Relaxed structures from a DFT study of interstitial H in amorphous In-Ga-Zn oxide (In:Ga:Zn = 3:2:1)

They can include metastable forms and reference structures, such as a clean host or a free molecule. Learned potentials proposed many of the starting structures, and made any amorphous part.

A periodic cell (Ga24HIn36O102Zn12, charge +1), relaxed in r2SCAN:
175
Lattice="12.9878 0 0 0 12.9878 0 0 0 12.9878" pbc="T T T"
O 10.15 11.52 0.087
O 0.592 11.783 0.089
In 0.326 4.442 0.212
O 8.995 9.228 0.414
Ga 10.294 0.36 0.46
O 0.637 2.449 0.82
O 12.291 9.483 0.782
In 2.595 11.859 0.885
O 2.906 5.766 0.952
Ga 0.409 8.06 0.972
Ga 4.212 4.429 1.084
O 5.487 0.663 1.15
In 7.42 1.465 1.251
O 7.556 3.587 1.384
O 5.635 5.534 1.447
O 10.61 6.841 1.387
O 6.569 8.084 1.371
O 0.145 6.243 1.485
O 11.562 4.06 1.555
In 8.636 7.55 1.614
In 5.928 10.124 1.589
Ga 12.47 11.216 1.573
O 9.561 1.48 1.813
Zn 9.323 10.546 1.806
O 11.708 0.008 1.889
O 3.97 10.834 2.032
O 7.593 11.312 2.14
In 11.861 2.15 2.277
In 2.059 2.43 2.326
Ga 11.544 5.664 2.436
O 1.581 8.332 2.365
O 4.027 3.191 2.473
O 2.784 0.43 2.622
In 1.969 6.335 2.826
O 10.944 10.656 2.803
O 0.911 11 2.81
Ga 7.313 4.442 3.012
In 5.613 7.114 3.031
In 4.827 0.668 3.125
O 1.515 4.327 3.135
O 7.697 6.24 3.139
O 6.952 1.232 3.533
O 8.917 8.463 3.492
O 0.514 1.725 3.6
O 5.371 9.251 3.613
Zn 9.108 1.713 3.704
Zn 10.868 12.366 3.716
Ga 0.904 9.334 3.847
O 3.863 6.364 3.898
Ga 3.876 10.486 3.871
O 12.366 8.14 3.984
In 1.325 12.723 4.043
O 8.523 3.535 4.121
Zn 4.067 4.347 4.104
In 7.429 12.013 4.087
O 11.052 5.523 4.214
O 10.96 2.487 4.261
O 5.995 4.318 4.348
In 10.656 9.177 4.328
O 5.352 11.882 4.25
O 9.222 12.947 4.543
O 2.684 9.153 4.618
Ga 8.3 7.192 4.778
Ga 10.108 4.057 4.919
O 12.381 12.656 4.895
Zn 1.188 4.402 5.024
O 1.242 6.384 5.047
O 2.935 11.719 5.025
O 4.665 1.439 5.11
O 6.446 7.527 5.271
In 6.583 2.511 5.415
Zn 12.307 6.774 5.372
Ga 6.135 9.37 5.357
O 7.627 10.398 5.428
O 0.341 10.141 5.527
In 12.434 1.737 5.61
O 2.981 3.722 5.624
O 10.524 10.727 5.693
In 2.958 7.358 5.756
O 1.536 0.971 5.948
Ga 3.115 1.906 5.922
O 8.224 5.671 5.932
O 9.479 8.018 6.053
Zn 4.646 12.189 6.235
O 0.044 3.655 6.321
Ga 12.115 11.393 6.268
Zn 9.218 0.243 6.496
In 6.16 5.675 6.469
O 4.918 10.111 6.494
O 8.24 1.936 6.578
In 2.075 10.508 6.593
O 10.292 3.797 6.77
O 11.083 0.632 6.905
O 4.112 6.063 6.88
In 9.037 9.875 6.97
O 5.756 3.633 7.051
O 11.514 6.324 7.085
Ga 11.879 4.562 7.415
O 2.579 8.668 7.392
O 5.863 0.041 7.521
In 9.412 6.299 7.536
In 3.684 4.162 7.673
O 0.224 11.696 7.74
O 3.321 1.913 7.782
O 8.788 11.873 7.823
O 3.089 11.922 7.859
In 1.629 0.442 8.039
Ga 8.906 2.958 7.978
Zn 4.379 9.557 8.224
O 0.03 1.767 8.411
O 7.404 9.544 8.407
O 10.67 9.99 8.405
O 6.211 6.217 8.633
Ga 11.353 0.936 8.667
O 8.617 4.645 8.664
In 6.785 11.601 8.705
In 5.255 1.644 8.755
O 2.083 4.223 9.075
O 7.274 2.343 9.227
O 12.138 4.39 9.239
O 9.399 7.515 9.216
Zn 1.826 8.414 9.188
O 10.063 2.093 9.361
Ga 0.602 3.221 9.372
O 0.22 7.408 9.387
Ga 9.755 11.353 9.415
O 4.744 3.651 9.549
In 11.396 8.388 9.521
In 6.766 4.423 9.617
Ga 12.975 11.37 9.637
O 3.883 8.388 9.711
O 5.053 10.802 9.679
O 11.273 12.419 9.713
Ga 5.118 7.057 9.801
O 1.629 10.279 9.778
Ga 8.049 8.595 9.865
In 3.177 11.883 10.138
O 1.154 12.859 10.171
O 8.107 12.361 10.269
O 4.395 0.628 10.393
Zn 0.004 5.902 10.5
O 9.107 9.99 10.71
O 6.522 7.98 10.841
O 12.239 10.075 10.797
In 8.226 1.446 10.856
In 3.199 4.277 10.883
O 0.305 2.777 11.125
In 11.085 3.093 11.133
O 4.161 6.118 11.137
O 11.073 7.682 11.534
In 4.795 9.604 11.456
O 9.089 3.226 11.737
O 6.605 4.866 11.686
O 1.521 5.397 11.695
Zn 1.185 9.986 11.754
H 6.22 3.092 11.898
O 11.644 5.031 11.888
O 6.466 2.153 12.044
O 3.124 10.822 12.018
In 0.574 0.868 12.154
In 8.121 11.294 12.199
O 11.4 1.291 12.286
In 10.784 9.609 12.303
In 4.502 1.317 12.378
Ga 2.863 6.929 12.436
O 1.43 8.122 12.407
O 3.874 3.355 12.607
Ga 10.485 6.324 12.567
O 6.213 10.665 12.583
O 8.427 0.405 12.707
Ga 8.05 4.347 12.745
In 6.038 6.755 12.676
O 2.603 0.647 12.774
O 4.347 8.068 12.812
O 8.642 6.098 12.871

A periodic cell (Ga24HIn36O102Zn12, charge +1), relaxed in HSE06:
175
Lattice="12.9878 0 0 0 12.9878 0 0 0 12.9878" pbc="T T T"
O 10.099 11.52 0.08
O 0.617 11.796 0.135
In 0.31 4.426 0.178
O 9.035 9.183 0.441
Ga 10.272 0.352 0.47
O 0.667 2.451 0.814
O 12.303 9.487 0.782
O 2.9 5.79 0.941
In 2.627 11.879 0.863
Ga 0.411 8.052 0.98
Ga 4.203 4.452 1.063
O 5.483 0.708 1.154
In 7.414 1.483 1.244
O 7.548 3.599 1.386
O 5.617 5.566 1.402
O 10.591 6.777 1.391
O 6.584 8.085 1.38
O 11.581 4.012 1.534
O 0.138 6.228 1.462
In 8.643 7.527 1.633
In 5.942 10.114 1.583
Ga 12.483 11.209 1.601
O 9.518 1.447 1.812
Zn 9.316 10.538 1.79
O 11.688 12.982 1.901
O 3.982 10.837 2.009
O 7.587 11.291 2.152
In 11.894 2.118 2.264
In 2.065 2.435 2.332
Ga 11.561 5.613 2.41
O 1.555 8.299 2.393
O 4.002 3.227 2.451
O 2.804 0.437 2.626
In 1.968 6.309 2.817
O 10.929 10.65 2.809
O 0.892 10.985 2.857
Ga 7.35 4.427 3.035
In 5.609 7.107 3.012
In 4.842 0.659 3.129
O 1.49 4.32 3.132
O 7.665 6.237 3.152
O 6.954 1.23 3.546
O 8.917 8.429 3.505
O 0.53 1.691 3.586
O 5.37 9.251 3.596
Zn 9.105 1.703 3.702
Ga 3.884 10.484 3.843
Zn 10.882 12.343 3.755
O 3.868 6.355 3.875
Ga 0.908 9.321 3.872
O 12.356 8.172 4.029
In 1.342 12.716 4.043
O 8.583 3.549 4.111
Zn 4.091 4.343 4.104
In 7.441 12.01 4.078
O 10.989 2.442 4.235
O 11.116 5.479 4.192
O 5.371 11.879 4.233
O 6.016 4.261 4.329
In 10.632 9.171 4.323
O 2.707 9.146 4.611
O 9.221 12.936 4.551
Ga 8.26 7.203 4.802
Ga 10.18 4.019 4.894
O 12.405 12.63 4.928
Zn 1.205 4.399 5.031
O 1.256 6.38 5.043
O 2.958 11.716 5.001
O 4.668 1.416 5.117
O 6.412 7.543 5.276
Ga 6.126 9.385 5.341
In 6.566 2.504 5.436
Zn 12.316 6.764 5.364
O 7.624 10.401 5.424
In 12.448 1.715 5.602
O 2.991 3.703 5.619
O 0.407 10.115 5.579
In 2.963 7.346 5.742
O 10.56 10.697 5.708
O 1.547 0.964 5.945
Ga 3.125 1.896 5.932
O 8.174 5.708 5.966
O 9.451 8.029 6.063
Zn 4.686 12.203 6.212
O 0.018 3.643 6.288
Ga 12.163 11.334 6.273
Zn 9.221 0.262 6.5
In 6.143 5.694 6.503
O 4.916 10.127 6.487
O 8.217 1.947 6.589
In 2.166 10.488 6.562
O 10.282 3.816 6.753
O 11.058 0.736 6.904
O 4.095 6.037 6.853
O 5.739 3.65 7.04
In 9.038 9.885 6.969
O 11.498 6.31 7.065
Ga 11.878 4.556 7.399
O 2.613 8.652 7.382
In 9.412 6.305 7.532
O 5.852 0.043 7.55
In 3.685 4.148 7.673
O 3.323 1.898 7.784
O 0.182 11.728 7.769
O 8.791 11.874 7.819
O 3.064 11.913 7.866
In 1.612 0.424 8.028
Ga 8.914 2.974 7.968
Zn 4.414 9.566 8.234
O 0.047 1.759 8.425
O 7.409 9.567 8.413
O 10.65 9.985 8.422
O 8.596 4.653 8.647
O 6.167 6.209 8.647
Ga 11.355 0.955 8.664
In 6.793 11.613 8.706
In 5.237 1.638 8.782
O 2.092 4.187 9.079
O 7.251 2.35 9.233
O 12.168 4.405 9.21
O 9.397 7.523 9.208
Zn 1.814 8.439 9.159
O 10.068 2.119 9.369
Ga 0.595 3.215 9.385
O 0.2 7.439 9.396
Ga 9.755 11.36 9.41
O 4.736 3.653 9.545
In 11.382 8.404 9.543
In 6.754 4.422 9.604
O 3.903 8.41 9.716
O 5.059 10.825 9.684
Ga 12.962 11.386 9.651
O 11.254 12.44 9.708
Ga 5.117 7.07 9.831
O 1.613 10.287 9.793
Ga 8.058 8.61 9.862
In 3.168 11.889 10.135
O 1.152 12.858 10.188
O 8.095 12.386 10.255
O 4.386 0.627 10.41
Zn 0.006 5.893 10.468
O 9.093 10.011 10.716
O 6.537 7.983 10.837
O 12.219 10.097 10.813
In 8.2 1.466 10.851
In 3.196 4.299 10.875
O 0.254 2.759 11.125
O 4.13 6.136 11.138
In 11.061 3.069 11.171
In 4.804 9.631 11.448
O 11.05 7.693 11.542
O 9.07 3.222 11.747
O 6.605 4.887 11.663
O 1.495 5.369 11.681
Zn 1.186 9.986 11.758
H 6.205 3.113 11.891
O 11.61 5.019 11.877
O 6.446 2.178 12.039
O 3.137 10.838 12.008
In 0.578 0.868 12.166
In 8.108 11.333 12.166
O 11.402 1.284 12.328
In 10.779 9.614 12.32
In 4.492 1.347 12.38
Ga 2.892 6.961 12.45
O 1.451 8.131 12.432
O 3.863 3.375 12.589
Ga 10.467 6.323 12.558
O 6.237 10.652 12.585
O 8.406 0.424 12.688
Ga 8.028 4.353 12.741
In 6.073 6.782 12.674
O 2.608 0.656 12.767
O 4.383 8.088 12.789
O 8.624 6.1 12.871

A periodic cell (Ga24HIn36O102Zn12, charge +1), relaxed in r2SCAN:
175
Lattice="12.9878 0 0 0 12.9878 0 0 0 12.9878" pbc="T T T"
O 10.179 11.413 0.094
O 0.719 11.786 0.114
O 9.069 9.075 0.409
Ga 10.306 0.224 0.543
O 12.369 9.481 0.747
O 0.602 2.314 0.833
In 2.764 11.937 0.828
O 3.076 5.862 1.031
Ga 0.429 8.029 1.024
O 5.501 0.595 1.127
Ga 4.285 4.442 1.089
In 7.428 1.428 1.179
O 10.598 6.755 1.417
O 6.599 8.097 1.434
O 7.565 3.53 1.452
O 11.621 3.987 1.55
O 5.742 5.498 1.508
O 0.169 6.208 1.473
In 5.951 10.136 1.597
Ga 12.548 11.185 1.581
In 8.642 7.458 1.689
O 9.609 1.445 1.806
Zn 9.339 10.424 1.793
O 11.726 12.912 1.908
O 3.975 10.779 2.007
O 7.648 11.274 2.129
In 11.863 2.074 2.301
In 2.078 2.428 2.28
Ga 11.612 5.598 2.414
O 1.61 8.318 2.385
O 4.077 3.147 2.459
O 2.79 0.42 2.594
In 1.987 6.309 2.811
O 10.96 10.584 2.791
O 0.902 10.967 2.881
Ga 7.251 4.445 3.013
In 4.835 0.729 3.092
In 5.59 7.119 3.056
O 1.645 4.294 3.176
O 7.672 6.233 3.232
O 8.906 8.443 3.53
O 6.948 1.231 3.55
O 0.537 1.712 3.604
O 5.374 9.26 3.619
Zn 9.061 1.719 3.674
Zn 10.866 12.264 3.751
O 3.864 6.361 3.939
Ga 0.927 9.32 3.885
Ga 3.88 10.496 3.853
O 12.389 8.135 3.986
In 1.335 12.72 4.035
O 8.502 3.553 4.116
Zn 4.018 4.328 4.089
In 7.431 12.027 4.054
O 11.107 5.477 4.194
O 5.349 11.898 4.187
O 10.942 2.449 4.252
In 10.662 9.136 4.326
O 5.954 4.31 4.388
O 9.234 12.944 4.52
O 2.71 9.161 4.625
Ga 8.244 7.195 4.838
Ga 10.109 4.032 4.863
O 12.388 12.61 4.914
Zn 1.2 4.39 5.037
O 1.248 6.367 5.049
O 2.948 11.733 5.021
O 4.618 1.411 5.12
O 6.404 7.551 5.321
In 6.523 2.501 5.417
Zn 12.326 6.762 5.353
Ga 6.126 9.397 5.356
O 7.627 10.416 5.404
In 12.423 1.692 5.587
O 0.379 10.082 5.604
O 2.979 3.723 5.66
O 10.55 10.713 5.672
In 2.953 7.362 5.762
Ga 3.076 1.908 5.942
O 1.505 0.959 5.974
O 8.136 5.69 6.045
O 9.461 8.01 6.079
Zn 4.668 12.248 6.17
O 0.004 3.618 6.268
Ga 12.151 11.335 6.289
Zn 9.252 0.246 6.463
O 8.194 1.909 6.526
In 6.08 5.663 6.495
O 4.943 10.182 6.497
In 2.127 10.551 6.619
O 10.186 3.877 6.733
O 11.079 0.708 6.934
O 4.068 6.072 6.932
In 9.027 9.907 6.934
O 5.721 3.601 7.103
O 11.524 6.335 7.067
Ga 11.848 4.549 7.308
O 2.635 8.701 7.387
O 5.872 0.07 7.475
In 9.424 6.316 7.531
In 3.591 4.181 7.73
O 3.262 1.926 7.8
O 0.214 11.713 7.775
O 8.795 11.894 7.802
Ga 8.801 2.914 7.92
O 3.071 11.986 7.894
In 1.585 0.49 8.086
Zn 4.46 9.544 8.208
O 7.432 9.547 8.388
O 10.652 9.998 8.369
O 0.006 1.805 8.567
Ga 11.327 0.989 8.711
In 5.213 1.659 8.7
O 6.197 6.147 8.675
In 6.792 11.635 8.671
O 8.753 4.608 8.867
O 1.954 4.324 9.036
O 11.971 4.334 9.126
O 7.235 2.369 9.205
Zn 1.888 8.479 9.171
O 9.942 2.103 9.275
O 9.44 7.464 9.277
O 0.263 7.504 9.411
Ga 9.76 11.365 9.401
Ga 0.496 3.33 9.485
In 11.409 8.409 9.456
O 4.604 3.606 9.59
In 6.615 4.351 9.676
O 3.945 8.41 9.691
O 5.097 10.818 9.651
Ga 12.984 11.38 9.666
O 11.264 12.436 9.716
Ga 5.085 6.993 9.85
Ga 8.059 8.591 9.843
O 1.648 10.313 9.834
In 3.245 11.919 10.142
O 1.176 12.86 10.211
In 10.277 4.06 10.303
O 8.119 12.351 10.253
O 4.548 0.614 10.392
O 9.144 9.957 10.698
O 6.543 7.987 10.812
O 12.218 10.057 10.778
In 8.163 1.435 10.891
In 2.971 4.222 10.916
O 3.952 6.091 11.028
O 0.83 2.885 11.227
Zn 0.2 6.771 11.159
In 4.864 9.595 11.412
O 6.495 5.028 11.637
O 11.262 7.554 11.593
O 9.044 3.237 11.712
Zn 1.25 10.057 11.813
O 11.407 4.927 11.852
O 1.441 5.482 11.877
O 3.21 10.816 12.003
In 0.78 0.896 12.124
H 11.158 2.019 12.2
O 6.666 2.264 12.196
In 8.162 11.265 12.172
O 11.482 1.115 12.316
In 4.692 1.488 12.319
In 10.823 9.529 12.3
O 1.424 8.095 12.386
Ga 2.944 6.908 12.468
O 3.816 3.407 12.637
Ga 10.373 6.254 12.621
O 6.279 10.608 12.58
O 8.527 0.328 12.707
O 2.796 0.682 12.697
Ga 7.719 4.124 12.689
In 6.212 6.824 12.721
O 4.441 8.034 12.753
O 8.53 5.999 12.925
In 0.138 4.23 12.979

A periodic cell (Ga24HIn36O102Zn12, charge +1), relaxed in HSE06:
175
Lattice="12.9878 0 0 0 12.9878 0 0 0 12.9878" pbc="T T T"
O 10.095 11.415 0.095
O 0.81 11.719 0.163
Ga 10.345 0.232 0.508
O 9.111 9.02 0.459
O 0.571 2.267 0.817
O 12.349 9.493 0.786
In 2.831 11.964 0.827
O 3.064 5.894 1.03
O 5.512 0.633 1.124
In 7.434 1.468 1.145
Ga 4.266 4.47 1.072
Ga 0.436 8.063 1.069
O 7.563 3.555 1.439
O 10.548 6.675 1.431
O 11.676 3.974 1.537
O 5.723 5.525 1.483
O 0.157 6.27 1.528
O 6.604 8.105 1.461
In 5.978 10.13 1.602
Ga 12.59 11.184 1.609
In 8.64 7.445 1.735
O 9.665 1.463 1.769
Zn 9.341 10.424 1.782
O 11.744 12.896 1.878
O 4.007 10.779 1.994
O 7.65 11.264 2.136
In 11.865 2.066 2.299
In 2.057 2.427 2.261
O 4.042 3.166 2.426
Ga 11.632 5.576 2.401
O 1.609 8.33 2.441
O 2.811 0.436 2.609
In 1.971 6.301 2.809
O 10.939 10.595 2.817
Ga 7.267 4.442 3.022
O 0.886 10.972 2.952
In 4.856 0.75 3.082
In 5.583 7.114 3.054
O 1.642 4.287 3.174
O 7.63 6.241 3.261
O 6.968 1.245 3.532
O 0.537 1.691 3.588
Zn 9.065 1.726 3.639
O 8.913 8.409 3.572
O 5.385 9.264 3.624
Ga 3.905 10.503 3.831
Zn 10.895 12.263 3.779
O 3.861 6.361 3.925
Ga 0.938 9.331 3.941
In 7.456 12.037 4.035
O 8.547 3.576 4.087
Zn 4.019 4.322 4.077
O 12.39 8.196 4.087
In 1.357 12.729 4.051
O 10.959 2.432 4.234
O 11.156 5.452 4.184
O 5.388 11.917 4.158
In 10.641 9.154 4.339
O 5.957 4.265 4.352
O 9.242 12.953 4.511
O 2.744 9.171 4.65
Ga 10.15 4.02 4.845
Ga 8.214 7.206 4.883
O 12.411 12.606 4.948
Zn 1.21 4.383 5.042
O 3 11.752 4.99
O 4.631 1.403 5.121
O 1.256 6.362 5.051
In 6.507 2.518 5.425
Zn 12.33 6.748 5.364
O 6.386 7.575 5.358
Ga 6.129 9.418 5.358
O 7.624 10.445 5.415
In 12.433 1.689 5.574
O 2.984 3.708 5.659
O 0.474 10.116 5.686
O 10.593 10.698 5.711
In 2.957 7.339 5.757
O 1.519 0.958 5.968
Ga 3.09 1.903 5.953
O 8.107 5.72 6.092
O 9.428 8.032 6.12
Zn 4.744 12.289 6.109
O 12.971 3.614 6.254
Ga 12.2 11.317 6.315
Zn 9.24 0.28 6.455
O 8.159 1.932 6.529
O 4.928 10.206 6.49
In 6.073 5.689 6.554
In 2.293 10.505 6.561
O 10.175 3.87 6.71
O 11.047 0.793 6.914
O 4.059 6.05 6.916
In 9.03 9.937 6.949
O 5.699 3.628 7.086
O 11.502 6.309 7.068
Ga 11.826 4.528 7.31
O 2.678 8.664 7.392
O 5.848 0.087 7.505
In 9.424 6.343 7.553
In 3.59 4.175 7.731
O 3.256 1.911 7.803
O 8.797 11.922 7.811
Ga 8.799 2.948 7.902
O 0.092 11.804 7.859
O 3.017 11.956 7.919
In 1.561 0.462 8.073
Zn 4.527 9.549 8.227
O 7.424 9.589 8.393
O 10.623 10.028 8.409
O 0.014 1.785 8.574
Ga 11.316 1.011 8.68
In 5.185 1.672 8.727
O 6.159 6.147 8.712
In 6.799 11.672 8.674
O 8.759 4.626 8.857
O 1.951 4.312 9.028
O 11.963 4.294 9.121
O 7.2 2.398 9.199
Zn 1.88 8.503 9.154
O 9.922 2.119 9.256
O 9.431 7.508 9.283
O 0.233 7.558 9.444
Ga 9.743 11.392 9.418
Ga 0.5 3.313 9.475
In 11.386 8.454 9.501
O 4.588 3.625 9.589
In 6.605 4.36 9.696
O 3.976 8.444 9.705
O 5.117 10.853 9.657
Ga 0.005 11.381 9.705
Ga 8.053 8.633 9.849
O 11.197 12.525 9.799
Ga 5.074 7.005 9.899
O 1.629 10.306 9.89
In 3.249 11.92 10.13
O 1.186 12.85 10.234
In 10.276 4.031 10.306
O 8.086 12.406 10.25
O 4.51 0.635 10.405
O 9.104 10.005 10.718
O 6.55 8.008 10.818
O 12.15 10.112 10.794
In 8.127 1.489 10.88
In 2.937 4.254 10.915
O 3.866 6.129 11.013
O 0.838 2.865 11.213
Zn 0.19 6.795 11.182
H 11.335 0.329 11.335
In 4.894 9.622 11.408
O 8.932 3.319 11.641
O 6.441 5.071 11.634
O 11.241 7.584 11.618
O 11.347 4.948 11.84
O 1.373 5.459 11.896
Zn 1.317 10.081 11.867
O 3.271 10.858 11.996
O 11.567 0.836 12.146
In 0.806 0.876 12.129
O 6.631 2.275 12.194
In 8.134 11.346 12.151
In 4.673 1.524 12.32
In 10.808 9.546 12.336
O 1.434 8.114 12.431
Ga 2.952 6.947 12.488
O 3.806 3.441 12.613
Ga 10.333 6.279 12.62
O 6.308 10.604 12.594
O 8.552 0.394 12.682
O 2.8 0.717 12.739
Ga 7.676 4.184 12.687
In 6.243 6.864 12.737
O 4.469 8.05 12.728
In 0.065 4.149 12.891
O 8.481 6.041 12.921

A periodic cell (Ga24HIn36O102Zn12, charge -1), relaxed in r2SCAN:
175
Lattice="12.9878 0 0 0 12.9878 0 0 0 12.9878" pbc="T T T"
O 10.227 11.462 0.137
O 0.675 11.814 0.142
In 0.272 4.406 0.197
O 9.007 9.198 0.398
Ga 10.288 0.302 0.514
O 0.662 2.411 0.824
O 12.324 9.482 0.781
In 2.735 11.936 0.791
O 2.879 5.824 0.947
Ga 0.418 8.046 0.968
Ga 4.212 4.5 1.066
O 5.444 0.633 1.178
In 7.39 1.448 1.21
O 5.627 5.612 1.352
O 10.587 6.801 1.358
O 6.606 8.121 1.375
O 7.501 3.566 1.483
O 0.119 6.242 1.462
O 11.565 4.021 1.557
In 8.619 7.491 1.589
In 5.923 10.127 1.555
Ga 12.495 11.208 1.583
O 9.554 1.466 1.825
Zn 9.326 10.492 1.816
O 3.977 10.853 2.031
O 11.716 12.963 1.952
O 7.605 11.27 2.171
In 11.874 2.112 2.28
In 2.078 2.47 2.337
Ga 11.534 5.641 2.412
O 1.575 8.318 2.374
O 4 3.309 2.502
O 2.782 0.446 2.581
In 1.939 6.313 2.814
O 10.944 10.618 2.819
O 0.87 10.968 2.873
In 5.599 7.121 2.955
In 4.827 0.634 3.139
O 1.379 4.332 3.091
Ga 7.342 4.423 3.087
O 7.653 6.233 3.16
O 8.924 8.43 3.466
O 6.952 1.204 3.589
O 0.535 1.712 3.607
O 5.363 9.247 3.609
Zn 9.1 1.701 3.694
O 3.854 6.377 3.82
Zn 10.878 12.309 3.768
Ga 0.897 9.318 3.866
Ga 3.881 10.486 3.864
O 12.364 8.126 3.979
In 1.333 12.716 4.018
In 7.438 12.006 4.096
O 8.561 3.521 4.162
Zn 4.106 4.401 4.179
O 11.074 5.499 4.201
O 10.979 2.454 4.275
In 10.644 9.144 4.332
O 5.354 11.863 4.271
O 6.024 4.284 4.418
O 2.692 9.155 4.612
O 9.232 12.942 4.557
Ga 8.269 7.209 4.776
Ga 10.152 4.029 4.936
O 12.409 12.61 4.926
Zn 1.161 4.387 4.991
O 1.26 6.374 5.041
O 2.93 11.712 5.016
O 4.638 1.423 5.096
O 6.449 7.54 5.303
Zn 12.325 6.761 5.355
Ga 6.136 9.37 5.35
O 7.636 10.393 5.436
In 6.568 2.45 5.453
In 12.451 1.7 5.623
O 2.934 3.7 5.602
O 0.362 10.056 5.6
In 2.993 7.359 5.707
O 10.544 10.714 5.685
O 1.535 0.949 5.95
Ga 3.101 1.902 5.918
O 8.232 5.687 5.926
O 9.483 8.03 6.037
O 0.018 3.649 6.291
Ga 12.146 11.333 6.292
Zn 4.649 12.193 6.253
Zn 9.22 0.28 6.498
In 6.209 5.631 6.507
O 4.917 10.109 6.493
O 8.243 1.959 6.625
O 4.159 5.927 6.593
In 2.123 10.486 6.61
O 10.273 3.848 6.798
O 11.077 0.642 6.902
In 9.057 9.886 6.982
O 5.71 3.551 7.091
O 11.539 6.337 7.067
Ga 11.893 4.569 7.407
O 2.631 8.624 7.387
O 5.907 0.088 7.47
In 9.44 6.303 7.517
In 3.619 4.191 7.688
O 0.248 11.698 7.749
O 3.327 1.898 7.764
O 8.831 11.9 7.826
O 3.121 11.931 7.851
In 1.648 0.442 8.046
Ga 8.871 2.983 8.05
Zn 4.47 9.558 8.248
O 0.018 1.744 8.381
O 7.447 9.606 8.415
O 10.732 10.027 8.383
O 8.518 4.706 8.626
Ga 11.338 0.951 8.662
In 5.285 1.729 8.691
O 6.019 6.254 8.657
In 6.825 11.673 8.7
H 3.113 6.093 8.823
O 2.051 4.027 9.11
O 12.14 4.421 9.215
O 9.411 7.569 9.162
Zn 1.83 8.435 9.182
O 7.274 2.397 9.269
O 10.083 2.131 9.358
Ga 0.515 3.173 9.41
O 0.219 7.426 9.406
Ga 9.797 11.382 9.416
Ga 4.42 6.731 9.463
In 11.4 8.411 9.53
O 4.688 3.703 9.566
O 5.102 10.862 9.644
Ga 0.022 11.373 9.645
In 6.695 4.493 9.655
O 11.311 12.442 9.726
O 3.907 8.468 9.754
O 1.656 10.301 9.76
Ga 8.067 8.635 9.878
In 3.259 11.95 10.169
O 1.199 12.868 10.17
O 8.12 12.381 10.279
O 4.548 0.669 10.366
Zn 12.933 5.886 10.488
O 9.21 10.029 10.693
O 12.281 10.071 10.817
In 3.126 4.303 10.92
In 8.072 1.442 10.964
O 6.7 8.219 11.011
O 0.182 2.702 11.134
In 11.001 3.009 11.227
O 4.081 6.157 11.259
In 4.953 9.585 11.377
O 11.024 7.625 11.529
O 6.539 5.004 11.635
O 1.393 5.302 11.671
Zn 1.278 9.988 11.735
O 9.024 3.206 11.759
O 11.559 4.974 11.881
O 3.198 10.805 11.978
In 0.612 0.858 12.178
In 8.169 11.239 12.199
In 4.642 1.47 12.338
O 6.602 2.241 12.262
In 10.814 9.563 12.313
O 11.41 1.246 12.386
O 1.465 8.133 12.418
Ga 10.372 6.24 12.538
Ga 2.97 7.066 12.532
O 2.719 0.66 12.61
In 6.107 6.851 12.558
O 6.216 10.777 12.589
O 3.764 3.383 12.659
Ga 7.768 4.181 12.725
O 8.47 0.301 12.756
O 8.568 5.965 12.932
O 4.428 8.187 12.87
